Relaxed crystal structures

Pb2V2O7 (P21/c), relaxed in r2SCAN+U:
{"group": "P2_1/c", "cell": {"a": 7.128, "b": 7.179, "c": 13.465, "beta": 106.52}, "sites": [["Pb", "4e", 0.0545, 0.0941, 0.3687], ["Pb", "4e", 0.331, 0.1813, 0.1572], ["V", "4e", 0.2034, 0.5599, 0.3907], ["V", "4e", 0.3837, 0.6795, 0.0846], ["O", "4e", 0.0019, 0.192, 0.1604], ["O", "4e", 0.1544, 0.1214, 0.9602], ["O", "4e", 0.215, 0.5025, 0.0485], ["O", "4e", 0.274, 0.0199, 0.7915], ["O", "4e", 0.2953, 0.6728, 0.6559], ["O", "4e", 0.399, 0.0901, 0.3464], ["O", "4e", 0.3987, 0.7016, 0.4698]]}
